Relaxed structures from a DFT study of a vacancy of Mo in free-standing monolayer 2H-MoSe2

They can include metastable forms and reference structures, such as a clean host or a free molecule. Learned potentials proposed many of the starting structures, and made any amorphous part.

A slab (Mo35Se72, charge -2), relaxed in HSE06:
107
Lattice="19.6876 0 0 -9.8438 17.05 0 0 0 19" pbc="T T F"
Se -0.003 2.017 7.844
Se -1.637 4.81 7.842
Se 1.642 4.792 7.849
Se -3.281 7.602 7.849
Se 0 7.618 7.847
Se 3.278 7.595 7.849
Se -4.92 10.421 7.85
Se -1.643 10.437 7.85
Se 1.635 10.433 7.849
Se 4.911 10.409 7.849
Se -6.558 13.249 7.84
Se 6.536 13.225 7.826
Se 4.928 16.07 7.832
Se 3.231 1.879 7.867
Se 6.547 1.883 7.856
Se 9.849 1.886 7.856
Se 13.158 1.879 7.857
Se 16.493 1.864 7.885
Se 4.909 4.724 7.858
Se 8.201 4.721 7.856
Se 11.496 4.72 7.856
Se 14.788 4.719 7.856
Se 6.557 7.563 7.855
Se 9.846 7.561 7.856
Se 13.133 7.564 7.855
Se 8.196 10.401 7.856
Se 11.49 10.403 7.855
Se 9.844 13.233 7.852
Se -3.286 13.265 7.853
Se -0.005 13.267 7.85
Se 3.273 13.254 7.852
Se -8.302 16.104 7.897
Se -4.953 16.095 7.857
Se -1.65 16.101 7.854
Se 1.645 16.099 7.855
Se 8.306 16.075 7.937
Mo 4.904 2.825 9.504
Mo 8.2 2.828 9.503
Mo 11.501 2.824 9.502
Mo 14.802 2.823 9.501
Mo -1.575 2.948 9.502
Mo 1.642 2.92 9.505
Mo -3.282 5.719 9.502
Mo -0.001 5.743 9.503
Mo 3.284 5.718 9.503
Mo 6.558 5.669 9.503
Mo 9.848 5.665 9.503
Mo 13.14 5.667 9.502
Mo -4.92 8.531 9.502
Mo 1.64 8.549 9.503
Mo 4.917 8.524 9.503
Mo 8.199 8.505 9.502
Mo 11.491 8.507 9.502
Mo -1.641 8.552 9.502
Mo 6.542 11.347 9.502
Mo 9.843 11.335 9.501
Mo -6.552 11.355 9.502
Mo -3.282 11.372 9.502
Mo -0.003 11.378 9.502
Mo 3.274 11.362 9.502
Mo 8.159 14.117 9.498
Mo -4.927 14.2 9.503
Mo -1.643 14.208 9.503
Mo 1.635 14.204 9.502
Mo 4.916 14.187 9.5
Mo 11.499 14.155 9.502
Mo -6.607 17.018 9.504
Mo -3.291 17.041 9.503
Mo -0.001 17.043 9.502
Mo 3.297 17.031 9.501
Mo 6.562 16.96 9.499
Se 3.232 1.879 11.142
Se 9.85 1.885 11.149
Se 13.158 1.879 11.146
Se 16.493 1.862 11.117
Se 4.909 4.725 11.149
Se 11.496 4.719 11.148
Se 14.788 4.718 11.148
Se 9.846 7.562 11.149
Se 13.133 7.564 11.149
Se 8.196 10.401 11.148
Se 11.489 10.404 11.149
Se 9.842 13.234 11.149
Se -8.303 16.104 11.108
Se 1.646 16.099 11.148
Se 8.314 16.081 11.053
Se 6.547 1.883 11.151
Se -0.004 2.023 11.168
Se 8.202 4.722 11.15
Se -1.638 4.809 11.163
Se 1.642 4.794 11.159
Se -3.281 7.602 11.155
Se 0 7.619 11.158
Se 3.279 7.596 11.157
Se 6.557 7.563 11.15
Se -4.92 10.421 11.154
Se -1.643 10.437 11.155
Se 1.635 10.433 11.155
Se 4.912 10.411 11.155
Se -6.559 13.248 11.165
Se 6.538 13.228 11.174
Se -3.285 13.265 11.152
Se -0.004 13.267 11.154
Se 3.274 13.255 11.15
Se -4.952 16.094 11.15
Se -1.649 16.101 11.152
Se 4.93 16.07 11.168

A slab (Mo35Se72, charge +2, net moment 2 μB), relaxed in HSE06:
107
Lattice="19.6876 0 0 -9.8438 17.05 0 0 0 19" pbc="T T F"
Se 6.564 1.898 7.847
Se 9.843 1.899 7.845
Se 13.122 1.899 7.847
Se 4.925 4.735 7.847
Se 8.205 4.737 7.847
Se 11.482 4.737 7.847
Se 14.761 4.736 7.849
Se -1.644 4.766 7.839
Se 1.641 4.763 7.839
Se -3.286 7.58 7.849
Se -0.001 7.587 7.848
Se 3.285 7.581 7.847
Se 6.566 7.575 7.845
Se 9.843 7.575 7.847
Se 13.12 7.575 7.847
Se -4.922 10.413 7.849
Se -1.641 10.419 7.847
Se 1.639 10.419 7.846
Se 4.92 10.413 7.846
Se 8.205 10.414 7.846
Se 11.482 10.415 7.848
Se -6.537 13.243 7.838
Se 6.535 13.242 7.834
Se -3.273 13.255 7.848
Se -0.001 13.26 7.846
Se 3.271 13.255 7.846
Se 9.843 13.27 7.849
Se -4.897 16.089 7.837
Se -1.636 16.104 7.847
Se 1.634 16.104 7.846
Se 4.893 16.089 7.834
Se -0.003 1.891 7.918
Se 3.269 1.887 7.854
Se 16.415 1.889 7.85
Se -8.202 16.098 7.91
Se 8.186 16.093 7.89
Mo 6.567 0.003 9.5
Mo 9.843 0.006 9.499
Mo 13.119 0.003 9.499
Mo 4.918 2.839 9.501
Mo 8.203 2.843 9.499
Mo 11.483 2.843 9.5
Mo 14.768 2.839 9.501
Mo -1.641 2.886 9.502
Mo 1.64 2.886 9.505
Mo -0.001 5.691 9.502
Mo 3.286 5.686 9.5
Mo 6.563 5.683 9.5
Mo 9.843 5.683 9.5
Mo 13.122 5.683 9.501
Mo 16.4 5.686 9.503
Mo -1.644 8.526 9.501
Mo 1.642 8.527 9.5
Mo 4.927 8.521 9.499
Mo 8.203 8.523 9.5
Mo 11.483 8.523 9.501
Mo 14.759 8.521 9.502
Mo -3.281 11.363 9.501
Mo -0.001 11.366 9.5
Mo 3.28 11.363 9.5
Mo 6.562 11.36 9.499
Mo 9.843 11.37 9.5
Mo 13.124 11.36 9.502
Mo -8.165 14.185 9.499
Mo -4.915 14.204 9.501
Mo -1.638 14.209 9.5
Mo 1.637 14.209 9.499
Mo 4.914 14.204 9.498
Mo 8.163 14.185 9.495
Mo -6.523 17.027 9.504
Mo 6.522 17.027 9.497
Se 0.001 1.91 11.107
Se 16.415 1.887 11.149
Se 9.843 13.273 11.147
Se -8.194 16.1 11.099
Se 8.208 16.106 11.079
Se 3.273 1.889 11.153
Se 6.565 1.898 11.153
Se 9.843 1.898 11.154
Se 13.122 1.897 11.153
Se 4.926 4.736 11.153
Se 8.204 4.737 11.153
Se 11.481 4.736 11.153
Se 14.76 4.735 11.155
Se -1.643 4.766 11.166
Se 1.643 4.768 11.165
Se -3.286 7.582 11.155
Se -0.001 7.588 11.154
Se 3.285 7.582 11.153
Se 6.566 7.575 11.154
Se 9.842 7.575 11.153
Se 13.12 7.575 11.156
Se -4.921 10.413 11.154
Se -1.641 10.419 11.154
Se 1.64 10.419 11.153
Se 4.92 10.414 11.152
Se 8.204 10.415 11.152
Se 11.481 10.415 11.154
Se -6.539 13.245 11.164
Se 6.538 13.245 11.161
Se -3.273 13.256 11.153
Se -0.001 13.26 11.153
Se 3.272 13.256 11.152
Se -4.893 16.088 11.164
Se -1.636 16.104 11.152
Se 1.635 16.104 11.152
Se 4.895 16.089 11.161

A slab (Mo35Se72, charge -1, net moment 1 μB), relaxed in HSE06:
107
Lattice="19.6876 0 0 -9.8438 17.05 0 0 0 19" pbc="T T F"
Se 4.932 4.748 7.849
Se -1.635 4.778 7.848
Se 1.659 4.821 7.837
Se -3.279 7.587 7.846
Se -0.002 7.608 7.844
Se 3.283 7.602 7.843
Se 13.133 7.566 7.85
Se -4.913 10.407 7.845
Se -1.644 10.426 7.845
Se 1.628 10.425 7.846
Se 4.9 10.403 7.843
Se 8.196 10.402 7.849
Se -6.528 13.235 7.8
Se 3.253 13.246 7.844
Se 6.498 13.201 7.837
Se -0.008 13.258 7.845
Se -4.884 16.084 7.8
Se -1.627 16.099 7.846
Se 1.633 16.094 7.846
Se 4.887 16.075 7.848
Se 3.27 1.927 7.859
Se 6.57 1.889 7.859
Se 9.857 1.891 7.85
Se 13.145 1.885 7.851
Se 16.458 1.863 7.867
Se 0.043 2.016 7.861
Se 8.213 4.731 7.851
Se 11.497 4.727 7.851
Se 14.782 4.721 7.851
Se 6.566 7.574 7.85
Se 9.852 7.569 7.851
Se 11.491 10.413 7.859
Se -3.282 13.26 7.862
Se 9.809 13.253 7.859
Se 8.12 16.004 7.863
Se -8.475 16.258 8.339
Mo 3.462 0.014 9.5
Mo 8.217 2.836 9.5
Mo 11.5 2.834 9.5
Mo 14.793 2.825 9.5
Mo -1.61 2.9 9.5
Mo 4.931 2.86 9.5
Mo 1.643 2.965 9.5
Mo -3.282 5.705 9.5
Mo 0.01 5.733 9.5
Mo 3.299 5.729 9.5
Mo 6.572 5.684 9.5
Mo 9.855 5.675 9.5
Mo 13.138 5.671 9.5
Mo -4.917 8.521 9.5
Mo -1.642 8.541 9.5
Mo 1.638 8.542 9.5
Mo 4.918 8.525 9.5
Mo 8.206 8.514 9.5
Mo 11.495 8.513 9.5
Mo 6.531 11.326 9.5
Mo 9.831 11.347 9.5
Mo -6.535 11.363 9.5
Mo -3.281 11.356 9.5
Mo -0.009 11.37 9.5
Mo 3.264 11.358 9.5
Mo 11.561 14.042 9.5
Mo 8.097 14.142 9.5
Mo -4.937 14.216 9.5
Mo -1.633 14.211 9.5
Mo 1.625 14.199 9.5
Mo 4.883 14.173 9.5
Mo -3.266 17.026 9.5
Mo 0.004 17.046 9.5
Mo 3.262 17.037 9.5
Mo 6.528 16.991 9.5
Se -8.474 16.257 10.662
Se 3.27 1.927 11.14
Se 6.57 1.889 11.141
Se 9.857 1.891 11.149
Se 13.145 1.885 11.148
Se 16.458 1.863 11.133
Se 0.043 2.015 11.137
Se 8.213 4.731 11.148
Se 11.497 4.727 11.148
Se 14.782 4.721 11.148
Se 6.566 7.574 11.149
Se 9.852 7.569 11.148
Se 13.133 7.566 11.149
Se 11.491 10.413 11.14
Se -3.282 13.26 11.137
Se 9.808 13.253 11.141
Se 8.12 16.004 11.136
Se 4.932 4.748 11.15
Se -1.635 4.778 11.151
Se 1.659 4.821 11.163
Se -3.279 7.587 11.153
Se -0.002 7.608 11.156
Se 3.283 7.602 11.157
Se -4.913 10.407 11.154
Se -1.644 10.426 11.154
Se 1.628 10.425 11.153
Se 4.9 10.403 11.157
Se 8.196 10.402 11.15
Se -6.528 13.235 11.2
Se 3.253 13.246 11.155
Se 6.498 13.201 11.163
Se -0.008 13.258 11.155
Se -4.883 16.084 11.2
Se -1.626 16.099 11.154
Se 1.633 16.094 11.153
Se 4.887 16.075 11.152

A slab (Mo35Se72, charge +2, net moment 2 μB), relaxed in rev-vdW-DF2:
107
Lattice="19.8217 0 0 -9.9108 17.1661 0 0 0 19" pbc="T T F"
Se 3.295 1.898 7.826
Se 6.609 1.91 7.828
Se 9.91 1.912 7.823
Se 13.21 1.913 7.82
Se 16.52 1.908 7.805
Se -1.656 4.795 7.812
Se 1.654 4.786 7.814
Se 4.962 4.765 7.822
Se 8.262 4.768 7.823
Se 11.561 4.77 7.823
Se 14.86 4.771 7.822
Se -3.309 7.634 7.824
Se -0.001 7.637 7.82
Se 3.307 7.632 7.819
Se 6.613 7.626 7.819
Se 9.913 7.626 7.823
Se 13.211 7.628 7.825
Se -4.957 10.489 7.83
Se -1.655 10.492 7.826
Se 1.65 10.491 7.821
Se 4.955 10.486 7.817
Se 8.265 10.486 7.82
Se 11.562 10.487 7.828
Se -6.595 13.344 7.834
Se 3.296 13.348 7.817
Se 6.591 13.339 7.808
Se -3.303 13.351 7.831
Se -0.003 13.353 7.825
Se 9.917 13.361 7.821
Se -4.945 16.206 7.834
Se -1.652 16.215 7.828
Se 1.645 16.215 7.822
Se 4.93 16.204 7.807
Se 8.245 16.208 7.847
Se -0.005 1.906 7.87
Se -8.316 16.243 7.953
Mo 6.613 0.008 9.507
Mo 9.911 0.007 9.501
Mo 13.209 0.008 9.494
Mo -1.658 2.884 9.484
Mo 1.659 2.885 9.5
Mo 4.948 2.857 9.503
Mo 8.26 2.863 9.501
Mo 11.562 2.863 9.499
Mo 14.875 2.856 9.494
Mo 0 5.727 9.494
Mo 3.313 5.724 9.494
Mo 6.61 5.722 9.497
Mo 9.911 5.722 9.499
Mo 13.213 5.722 9.5
Mo 16.509 5.723 9.498
Mo -1.654 8.583 9.499
Mo 1.654 8.583 9.495
Mo 4.962 8.58 9.494
Mo 8.261 8.581 9.496
Mo 11.561 8.581 9.502
Mo 14.86 8.58 9.503
Mo -3.305 11.443 9.505
Mo 0 11.444 9.499
Mo 3.305 11.443 9.494
Mo 6.611 11.435 9.492
Mo 13.211 11.435 9.508
Mo 9.911 11.453 9.501
Mo -8.244 14.288 9.518
Mo -4.952 14.303 9.513
Mo -1.651 14.307 9.504
Mo 1.651 14.307 9.497
Mo 4.952 14.303 9.489
Mo 8.243 14.287 9.491
Mo -6.585 17.162 9.521
Mo 6.585 17.161 9.479
Se 0.007 1.877 11.088
Se 8.305 16.232 11.064
Se 3.299 1.91 11.189
Se 6.611 1.915 11.179
Se 9.913 1.913 11.177
Se 13.215 1.911 11.171
Se 16.531 1.899 11.167
Se -1.651 4.782 11.174
Se 1.655 4.792 11.176
Se 4.961 4.772 11.173
Se 8.261 4.771 11.175
Se 11.56 4.769 11.175
Se 14.862 4.765 11.173
Se -3.306 7.63 11.176
Se 0.002 7.634 11.172
Se 3.308 7.632 11.17
Se 6.611 7.628 11.172
Se 9.909 7.626 11.175
Se 13.21 7.625 11.178
Se -4.954 10.484 11.181
Se -1.65 10.489 11.176
Se 1.655 10.49 11.171
Se 4.956 10.487 11.169
Se 8.259 10.485 11.171
Se 11.557 10.484 11.179
Se -6.589 13.336 11.195
Se -3.295 13.347 11.183
Se 3.302 13.349 11.169
Se 6.592 13.34 11.17
Se 0.003 13.351 11.175
Se 9.905 13.357 11.184
Se -8.235 16.2 11.169
Se -4.931 16.204 11.195
Se -1.645 16.215 11.18
Se 1.652 16.215 11.173
Se 4.946 16.206 11.168

A slab (Mo35Se72, charge +1, net moment 3 μB), relaxed in rev-vdW-DF2:
107
Lattice="19.8217 0 0 -9.9108 17.1661 0 0 0 19" pbc="T T F"
Se 3.327 1.92 7.818
Se 6.622 1.914 7.827
Se 9.917 1.912 7.824
Se 13.219 1.91 7.824
Se 16.54 1.89 7.827
Se -1.642 4.772 7.825
Se 1.659 4.773 7.824
Se 4.968 4.778 7.827
Se 8.269 4.774 7.825
Se 11.568 4.771 7.826
Se 14.87 4.764 7.826
Se -3.304 7.626 7.83
Se 0 7.627 7.828
Se 3.305 7.629 7.824
Se 6.614 7.632 7.824
Se 9.916 7.633 7.826
Se 13.215 7.63 7.827
Se -4.959 10.492 7.83
Se -1.657 10.487 7.827
Se 1.644 10.484 7.825
Se 4.947 10.48 7.822
Se 8.264 10.493 7.825
Se 11.561 10.496 7.827
Se -0.01 13.348 7.825
Se 3.282 13.339 7.82
Se 6.565 13.324 7.805
Se -6.599 13.358 7.826
Se -3.306 13.352 7.829
Se 9.908 13.379 7.828
Se -4.948 16.216 7.825
Se -1.652 16.214 7.824
Se 1.639 16.211 7.822
Se 4.911 16.19 7.805
Se 0.022 1.843 7.916
Se 8.205 16.181 7.864
Se -8.303 16.263 7.915
Mo 3.34 0.037 9.51
Mo 6.617 0.006 9.502
Mo 9.909 0.004 9.499
Mo 13.201 -0.001 9.495
Mo -1.622 2.87 9.502
Mo 1.702 2.874 9.509
Mo 4.97 2.87 9.502
Mo 8.271 2.868 9.5
Mo 11.569 2.862 9.498
Mo 14.881 2.854 9.498
Mo 0.005 5.719 9.504
Mo 3.314 5.728 9.501
Mo 6.619 5.729 9.5
Mo 9.918 5.726 9.5
Mo 13.22 5.721 9.501
Mo 16.518 5.714 9.502
Mo -1.653 8.58 9.502
Mo 1.653 8.579 9.5
Mo 4.958 8.579 9.499
Mo 8.264 8.588 9.499
Mo 11.565 8.589 9.501
Mo 14.863 8.581 9.502
Mo -3.307 11.445 9.502
Mo -0.005 11.441 9.5
Mo 3.296 11.436 9.497
Mo 6.599 11.433 9.496
Mo 13.208 11.448 9.503
Mo 9.912 11.46 9.499
Mo -8.236 14.326 9.503
Mo -4.955 14.311 9.504
Mo -1.655 14.308 9.501
Mo 1.641 14.303 9.497
Mo 4.934 14.293 9.493
Mo 8.2 14.27 9.49
Mo 6.547 17.133 9.49
Se 0.027 1.871 11.123
Se 8.242 16.203 11.074
Se -8.277 16.255 11.122
Se 3.333 1.925 11.195
Se 6.625 1.915 11.175
Se 9.918 1.911 11.174
Se 13.22 1.907 11.17
Se 16.54 1.884 11.166
Se -1.643 4.771 11.181
Se 1.662 4.78 11.184
Se 4.97 4.78 11.175
Se 8.269 4.774 11.175
Se 11.568 4.77 11.173
Se 14.869 4.761 11.175
Se -3.304 7.626 11.174
Se 0.001 7.63 11.176
Se 3.307 7.631 11.176
Se 6.614 7.634 11.174
Se 9.914 7.633 11.174
Se 13.214 7.629 11.176
Se -4.959 10.491 11.175
Se -1.655 10.488 11.175
Se 1.646 10.486 11.174
Se 4.949 10.483 11.172
Se 8.262 10.495 11.171
Se 11.558 10.497 11.176
Se -0.006 13.349 11.174
Se 3.286 13.341 11.171
Se 6.569 13.329 11.18
Se -6.6 13.358 11.182
Se -3.303 13.352 11.176
Se 9.902 13.382 11.166
Se -4.94 16.215 11.185
Se -1.649 16.214 11.176
Se 1.642 16.211 11.172
Se 4.917 16.19 11.179

A slab (Mo35Se72, net moment 4 μB), relaxed in rev-vdW-DF2:
107
Lattice="19.8217 0 0 -9.9108 17.1661 0 0 0 19" pbc="T T F"
Se 3.312 1.917 7.82
Se 6.615 1.908 7.827
Se 9.92 1.906 7.827
Se 13.233 1.901 7.828
Se 16.567 1.88 7.843
Se -1.637 4.793 7.814
Se 1.658 4.797 7.814
Se 4.962 4.774 7.829
Se 8.267 4.767 7.827
Se 11.574 4.762 7.828
Se 14.882 4.756 7.828
Se -3.303 7.634 7.828
Se 0.002 7.643 7.827
Se 3.306 7.637 7.825
Se 6.611 7.627 7.827
Se 9.917 7.624 7.827
Se 13.221 7.623 7.827
Se -4.96 10.496 7.827
Se -1.658 10.497 7.826
Se 1.646 10.494 7.826
Se 4.95 10.484 7.825
Se 8.258 10.482 7.829
Se 11.566 10.484 7.827
Se 3.293 13.343 7.827
Se 6.586 13.331 7.813
Se 9.908 13.339 7.82
Se -6.621 13.366 7.825
Se -3.315 13.358 7.83
Se -0.008 13.353 7.826
Se -4.974 16.217 7.825
Se -1.658 16.214 7.827
Se 1.649 16.21 7.828
Se 4.942 16.188 7.814
Se 0.028 1.89 7.898
Se 8.287 16.196 7.895
Se -8.359 16.271 7.897
Mo 3.302 0.025 9.502
Mo 6.602 0.001 9.5
Mo 9.909 0 9.5
Mo 14.892 2.847 9.5
Mo -1.61 2.909 9.499
Mo 1.702 2.91 9.5
Mo 4.964 2.864 9.501
Mo 8.269 2.86 9.5
Mo 11.577 2.854 9.5
Mo -3.295 5.724 9.5
Mo 0.006 5.736 9.5
Mo 3.309 5.737 9.501
Mo 6.615 5.722 9.5
Mo 9.92 5.717 9.5
Mo 13.228 5.714 9.5
Mo -4.956 8.585 9.5
Mo -1.653 8.591 9.5
Mo 1.654 8.59 9.5
Mo 4.957 8.582 9.501
Mo 8.263 8.577 9.5
Mo 11.569 8.576 9.5
Mo -6.611 11.449 9.5
Mo -3.309 11.449 9.5
Mo -0.005 11.448 9.5
Mo 3.299 11.439 9.5
Mo 6.597 11.433 9.5
Mo 9.913 11.435 9.5
Mo 8.242 14.237 9.499
Mo -4.971 14.314 9.501
Mo -1.658 14.308 9.5
Mo 1.645 14.302 9.5
Mo 4.947 14.293 9.499
Mo 11.54 14.295 9.502
Mo 6.587 17.106 9.499
Mo 3.307 17.158 9.5
Se 0.029 1.889 11.101
Se 8.291 16.198 11.098
Se -8.357 16.269 11.11
Se 3.312 1.918 11.182
Se 6.615 1.908 11.173
Se 9.92 1.906 11.172
Se 13.233 1.901 11.171
Se 16.567 1.879 11.156
Se -1.637 4.792 11.185
Se 1.658 4.797 11.187
Se 4.962 4.774 11.172
Se 8.268 4.766 11.173
Se 11.574 4.762 11.171
Se 14.881 4.756 11.172
Se -3.303 7.634 11.172
Se 0.001 7.643 11.173
Se 3.306 7.638 11.176
Se 6.611 7.627 11.173
Se 9.917 7.624 11.173
Se 13.221 7.623 11.173
Se -4.96 10.496 11.172
Se -1.657 10.497 11.173
Se 1.646 10.494 11.174
Se 4.95 10.485 11.176
Se 8.258 10.482 11.172
Se 11.566 10.484 11.172
Se 3.293 13.344 11.173
Se 6.586 13.332 11.186
Se 9.906 13.339 11.181
Se -6.62 13.365 11.177
Se -3.314 13.358 11.171
Se -0.008 13.353 11.173
Se -4.973 16.217 11.177
Se -1.658 16.214 11.172
Se 1.649 16.21 11.171
Se 4.943 16.188 11.185

A slab (Mo35Se72, charge -1, net moment 5 μB), relaxed in rev-vdW-DF2:
107
Lattice="19.8217 0 0 -9.9108 17.1661 0 0 0 19" pbc="T T F"
Se 3.289 1.899 7.829
Se 6.604 1.903 7.827
Se 9.912 1.905 7.828
Se 13.218 1.902 7.832
Se 16.531 1.898 7.835
Se -1.646 4.786 7.813
Se 1.645 4.787 7.81
Se 4.95 4.768 7.826
Se 8.258 4.767 7.827
Se 11.566 4.767 7.83
Se 14.871 4.767 7.831
Se -3.303 7.634 7.827
Se -0.001 7.639 7.826
Se 3.302 7.635 7.824
Se 6.606 7.631 7.826
Se 9.911 7.632 7.828
Se 13.216 7.63 7.828
Se -4.951 10.49 7.826
Se -1.65 10.492 7.825
Se 1.649 10.492 7.825
Se 4.951 10.491 7.826
Se 8.257 10.496 7.83
Se 11.564 10.496 7.83
Se -6.59 13.348 7.813
Se -3.296 13.347 7.827
Se 0.001 13.349 7.826
Se 3.296 13.348 7.829
Se 6.589 13.349 7.816
Se 9.91 13.368 7.833
Se -4.943 16.198 7.811
Se -1.648 16.208 7.826
Se 1.65 16.209 7.828
Se 4.943 16.198 7.817
Se 0 1.862 7.907
Se -8.299 16.234 7.905
Se 8.299 16.236 7.912
Mo -1.663 2.907 9.499
Mo 1.664 2.909 9.496
Mo 4.952 2.859 9.496
Mo 8.258 2.858 9.497
Mo 11.563 2.858 9.5
Mo 14.87 2.859 9.502
Mo -3.298 5.731 9.5
Mo 0 5.733 9.498
Mo 3.298 5.732 9.496
Mo 6.604 5.723 9.496
Mo 9.911 5.722 9.498
Mo 13.218 5.723 9.5
Mo -4.953 8.585 9.5
Mo -1.652 8.589 9.499
Mo 1.652 8.589 9.498
Mo 4.953 8.585 9.497
Mo 8.257 8.585 9.498
Mo 11.565 8.585 9.499
Mo -6.596 11.445 9.5
Mo -3.299 11.441 9.499
Mo 0 11.444 9.499
Mo 3.299 11.441 9.5
Mo 6.596 11.444 9.5
Mo 9.911 11.449 9.5
Mo -8.225 14.273 9.499
Mo -4.947 14.301 9.498
Mo -1.646 14.302 9.499
Mo 1.646 14.302 9.501
Mo 4.946 14.3 9.502
Mo 8.226 14.272 9.503
Mo -6.562 17.153 9.497
Mo -3.299 17.156 9.497
Mo 0 17.163 9.5
Mo 3.298 17.156 9.502
Mo 6.561 17.153 9.503
Se 0.002 1.862 11.089
Se -8.299 16.237 11.089
Se 8.298 16.234 11.095
Se 3.29 1.9 11.163
Se 6.603 1.904 11.166
Se 9.909 1.906 11.171
Se 13.217 1.904 11.172
Se 16.533 1.9 11.169
Se -1.644 4.786 11.185
Se 1.646 4.786 11.183
Se 4.95 4.767 11.165
Se 8.256 4.767 11.167
Se 11.564 4.768 11.17
Se 14.872 4.768 11.171
Se -3.302 7.634 11.173
Se 0 7.638 11.17
Se 3.302 7.633 11.17
Se 6.606 7.629 11.169
Se 9.91 7.631 11.169
Se 13.215 7.631 11.171
Se -4.951 10.49 11.173
Se -1.65 10.492 11.174
Se 1.649 10.491 11.173
Se 4.951 10.488 11.173
Se 8.257 10.495 11.169
Se 11.564 10.496 11.169
Se -6.589 13.349 11.185
Se -3.297 13.348 11.171
Se -0.001 13.349 11.174
Se 3.296 13.346 11.173
Se 6.589 13.347 11.187
Se 9.912 13.367 11.168
Se -4.944 16.199 11.184
Se -1.65 16.209 11.172
Se 1.648 16.209 11.174
Se 4.943 16.198 11.19

A slab (Mo35Se72, charge -2, net moment 2 μB), relaxed in rev-vdW-DF2:
107
Lattice="19.8217 0 0 -9.9108 17.1661 0 0 0 19" pbc="T T F"
Se -8.118 16.093 7.662
Se 6.564 1.896 7.827
Se 9.898 1.903 7.832
Se 13.22 1.911 7.845
Se 4.914 4.743 7.837
Se 8.235 4.755 7.832
Se 11.556 4.76 7.836
Se -3.295 7.632 7.835
Se -0.001 7.642 7.846
Se 3.295 7.636 7.838
Se 6.589 7.613 7.829
Se 9.9 7.615 7.823
Se 13.218 7.618 7.83
Se -4.931 10.47 7.808
Se -1.631 10.487 7.825
Se 1.663 10.497 7.829
Se 4.958 10.497 7.824
Se 8.245 10.477 7.813
Se 11.567 10.471 7.805
Se -6.559 13.3 7.768
Se -3.265 13.328 7.801
Se 9.906 13.327 7.762
Se 0.024 13.35 7.821
Se 3.323 13.363 7.829
Se 6.615 13.364 7.812
Se -4.901 16.173 7.774
Se -1.633 16.204 7.819
Se 1.671 16.215 7.828
Se 5.006 16.235 7.841
Se 3.175 1.872 7.875
Se 16.538 1.925 7.874
Se -1.656 4.783 7.877
Se 1.616 4.793 7.858
Se 14.87 4.766 7.855
Se 8.4 16.267 7.902
Se -0.051 1.815 8.059
Mo 11.586 14.223 9.41
Mo -6.596 17.028 9.431
Mo 16.535 0.029 9.544
Mo 4.903 2.83 9.5
Mo 8.23 2.844 9.498
Mo 11.549 2.855 9.507
Mo 14.857 2.862 9.533
Mo 3.291 5.738 9.515
Mo 6.579 5.704 9.502
Mo 9.894 5.711 9.499
Mo 13.205 5.72 9.51
Mo -3.313 5.756 9.527
Mo -0.005 5.765 9.544
Mo -4.95 8.585 9.499
Mo -1.65 8.599 9.512
Mo 1.652 8.602 9.511
Mo 4.953 8.591 9.501
Mo 8.247 8.573 9.491
Mo 11.557 8.574 9.488
Mo -6.582 11.417 9.471
Mo -3.287 11.436 9.487
Mo 9.908 11.434 9.465
Mo 0.014 11.451 9.5
Mo 3.313 11.453 9.499
Mo 6.61 11.451 9.491
Mo -4.92 14.277 9.455
Mo -1.634 14.294 9.488
Mo 1.665 14.307 9.499
Mo 4.975 14.316 9.499
Mo 8.292 14.305 9.454
Mo -3.294 17.145 9.486
Mo 0.007 17.158 9.498
Mo 3.311 17.163 9.507
Mo 1.539 2.937 9.569
Mo 18.111 2.92 9.588
Se -8.361 16.211 10.942
Se 3.21 1.812 11.126
Se 11.563 10.494 11.143
Se -6.596 13.338 11.122
Se 9.936 13.359 11.123
Se -4.95 16.167 11.143
Se 8.379 16.308 11.093
Se 6.566 1.883 11.163
Se 9.889 1.898 11.17
Se 13.197 1.9 11.185
Se 16.495 1.914 11.236
Se 4.925 4.735 11.174
Se -1.671 4.833 11.231
Se 1.645 4.833 11.226
Se 8.237 4.753 11.167
Se 11.546 4.764 11.175
Se 14.853 4.78 11.193
Se 3.307 7.648 11.181
Se 6.598 7.62 11.167
Se 9.902 7.626 11.162
Se 13.207 7.636 11.168
Se -3.309 7.658 11.19
Se 0 7.673 11.199
Se -4.948 10.494 11.163
Se -1.643 10.508 11.174
Se 1.664 10.51 11.178
Se 4.969 10.505 11.17
Se 8.266 10.493 11.153
Se -3.292 13.341 11.153
Se 0.013 13.356 11.17
Se 3.324 13.361 11.169
Se 6.652 13.383 11.156
Se -1.648 16.2 11.162
Se 1.66 16.21 11.174
Se 4.971 16.211 11.185
Se -0.032 2.086 11.338
